Relaxed point defects in CdHgZnMgTe4 (I-4)

Each is one defect in a periodic cell, named by the atoms that it adds and removes. Nearby atoms may have rearranged, and its site needn't be the most stable one. Unless it was free, the lattice is the bulk crystal's, which may come from another functional.

One Cd vacancy (Cd11Hg12Mg12Te48Zn12, charge -2), relaxed in r2SCAN:
95
Lattice="-9.636 -9.636 -6.4221 9.636 -9.636 -6.4221 6.424 -6.424 12.8442" pbc="T T T"
Te 1.602 -17.766 -11.496
Hg 0.168 -16.171 -9.771
Te 1.53 -20.778 -8.029
Te -4.883 -14.354 -7.983
Te 1.544 -14.365 -8
Cd 3.212 -16.057 -6.436
Zn 0.014 -12.867 -6.44
Zn 6.462 -12.777 -6.35
Te 8.03 -11.153 -5.059
Te 4.918 -20.843 -4.866
Te 1.487 -17.721 -4.886
Te -1.509 -14.407 -4.882
Te 4.92 -14.403 -4.876
Te -4.963 -11.303 -4.895
Te 1.5 -11.298 -4.88
Te -1.516 -7.981 -4.874
Te 4.947 -7.977 -4.893
Hg 9.456 -12.749 -3.328
Mg 6.49 -9.711 -3.296
Mg -6.502 -9.565 -3.299
Hg 3.2 -19.279 -3.225
Mg -0.012 -16.068 -3.218
Mg 6.413 -16.059 -3.207
Hg 3.211 -12.858 -3.209
Hg -3.256 -12.839 -3.244
Mg -0.012 -9.645 -3.215
Hg -3.211 -6.397 -3.182
Hg 3.237 -6.45 -3.242
Te 8.08 -14.551 -1.559
Te -1.677 -11.148 -1.554
Te 4.768 -11.127 -1.571
Te -4.788 -8.153 -1.573
Te 1.646 -8.135 -1.559
Te 8.098 -8.132 -1.611
Te -1.672 -17.559 -1.546
Te 4.756 -17.568 -1.549
Te 1.641 -14.558 -1.547
Te -1.664 -4.691 -1.542
Te 4.905 -24.089 -1.373
Zn 3.279 -22.514 -0.091
Zn 9.635 -9.634 -0.06
Cd 6.436 -6.448 -0.052
Zn 3.125 -3.185 -0.09
Cd 6.415 -19.304 0.012
Zn 3.195 -16.067 0.007
Zn 9.625 -16.045 0.005
Cd -0.041 -12.868 0.034
Cd 6.412 -12.85 -0.01
Cd 12.811 -12.822 -0.027
Zn -3.241 -9.64 -0.001
Zn 3.207 -9.638 -0.01
Cd -0.003 -6.4 0.006
Te 1.704 -11.188 1.547
Te 8.125 -11.175 1.534
Te -1.722 -8.087 1.545
Te 4.704 -8.078 1.542
Te 4.718 -20.957 1.561
Te 1.692 -17.601 1.563
Te 8.13 -17.614 1.552
Te -1.722 -14.523 1.596
Te 4.703 -14.504 1.554
Te 11.133 -14.504 1.553
Te 1.687 -4.746 1.564
Mg 3.209 -19.294 3.185
Mg 9.655 -19.261 3.23
Hg 6.42 -16.065 3.219
Mg 3.184 -12.86 3.229
Mg 9.625 -12.838 3.195
Hg -0.03 -9.655 3.236
Hg 6.408 -9.635 3.211
Mg 3.185 -6.407 3.195
Hg -0.121 -16.227 3.33
Hg 12.938 -15.879 3.32
Mg -3.295 -12.912 3.285
Te 11.321 -17.754 4.849
Te 1.525 -14.369 4.849
Te 4.86 -17.781 4.87
Te 7.972 -14.344 4.875
Te -1.555 -11.373 4.883
Te 4.852 -11.34 4.877
Te 11.28 -11.345 4.862
Te 1.542 -7.921 4.871
Te 4.858 -4.924 4.872
Cd 3.176 -16.062 6.414
Cd 9.668 -16.07 6.41
Zn 6.415 -12.837 6.432
Cd 9.634 -9.64 6.431
Zn 6.412 -6.414 6.448
Zn -0.031 -12.926 6.493
Cd 3.215 -9.606 6.469
Te 1.492 -11.298 7.973
Te 7.909 -11.286 7.989
Te 4.915 -7.949 8.014
Mg 6.489 -9.568 9.699
Te 7.923 -8.032 11.475

One Hg vacancy (Cd12Hg11Mg12Te48Zn12, charge -2), relaxed in r2SCAN:
95
Lattice="-9.636 -9.636 -6.4221 9.636 -9.636 -6.4221 6.424 -6.424 12.8442" pbc="T T T"
Cd 0.102 -19.181 -12.746
Te 1.575 -17.449 -11.146
Te -1.388 -17.645 -8.131
Te 1.381 -14.486 -8.14
Te 1.533 -20.747 -7.979
Te -4.836 -14.36 -7.963
Cd 3.108 -15.95 -6.529
Zn 0.116 -12.914 -6.517
Zn -6.404 -12.865 -6.44
Zn 6.416 -12.827 -6.404
Cd -3.21 -9.667 -6.442
Cd 3.235 -9.626 -6.395
Te 4.908 -20.821 -4.869
Te 1.481 -17.707 -4.912
Te -1.485 -14.404 -4.915
Te 4.906 -14.415 -4.889
Te -4.944 -11.291 -4.867
Te 1.5 -11.3 -4.881
Te 7.916 -11.263 -4.88
Te -1.514 -7.979 -4.867
Te 4.953 -7.971 -4.868
Hg -3.197 -12.879 -3.265
Mg -6.507 -9.563 -3.3
Hg 3.168 -19.228 -3.235
Mg -0.004 -16.058 -3.24
Mg 6.4 -16.065 -3.212
Hg 3.223 -12.841 -3.224
Hg 9.622 -12.81 -3.221
Mg 0 -9.648 -3.22
Hg -3.257 -6.427 -3.206
Hg 3.263 -6.423 -3.205
Mg 6.502 -9.565 -3.13
Te -1.669 -17.556 -1.555
Te 1.654 -14.558 -1.555
Te 8.076 -14.558 -1.561
Te -1.68 -11.139 -1.558
Te 4.768 -11.126 -1.557
Te -4.811 -8.134 -1.555
Te 1.656 -8.132 -1.559
Te 4.768 -23.972 -1.513
Te 4.767 -17.578 -1.538
Te -1.674 -4.713 -1.55
Zn 9.515 -9.569 -0.07
Cd 6.53 -6.535 -0.1
Zn 3.209 -16.069 -0.002
Zn 9.609 -16.077 0.011
Cd -0.013 -12.848 -0.004
Cd 6.415 -12.846 -0.001
Cd 12.815 -12.828 -0.017
Zn -3.25 -9.623 -0.021
Zn 3.211 -9.634 0.003
Cd -0.01 -6.428 0.002
Zn 3.275 -22.368 0.071
Cd 6.306 -19.367 0.104
Te 8.126 -17.647 1.544
Te 11.124 -14.513 1.549
Te 4.722 -8.072 1.535
Te 1.714 -17.623 1.556
Te -1.723 -14.504 1.562
Te 4.714 -14.515 1.555
Te 1.702 -11.186 1.555
Te 8.125 -11.19 1.551
Te -1.724 -8.094 1.551
Te 1.706 -4.765 1.551
Te 4.834 -21.097 1.704
Mg 3.275 -19.355 3.13
Hg 0.002 -16.077 3.222
Hg 6.431 -16.102 3.218
Mg 3.203 -12.857 3.212
Mg -3.23 -12.838 3.236
Mg 9.629 -12.842 3.214
Hg -0.052 -9.678 3.25
Hg 6.408 -9.641 3.203
Mg 3.211 -6.432 3.206
Mg 9.551 -19.342 3.295
Hg 12.855 -16.026 3.262
Te 4.868 -17.8 4.864
Te 11.278 -17.78 4.864
Te 1.552 -14.355 4.872
Te 7.97 -14.352 4.876
Te -1.571 -11.366 4.915
Te 4.856 -11.343 4.879
Te 11.293 -11.344 4.866
Te 1.54 -7.927 4.864
Te 4.862 -4.915 4.87
Zn 6.417 -12.847 6.431
Cd 9.636 -9.636 6.416
Zn 6.412 -6.418 6.426
Zn -0.065 -12.969 6.493
Cd 3.177 -9.645 6.455
Te 1.463 -11.302 7.979
Te 7.925 -11.296 7.985
Te 4.909 -7.97 7.981
Mg 6.42 -9.628 9.644
Te 8.07 -8.13 11.314
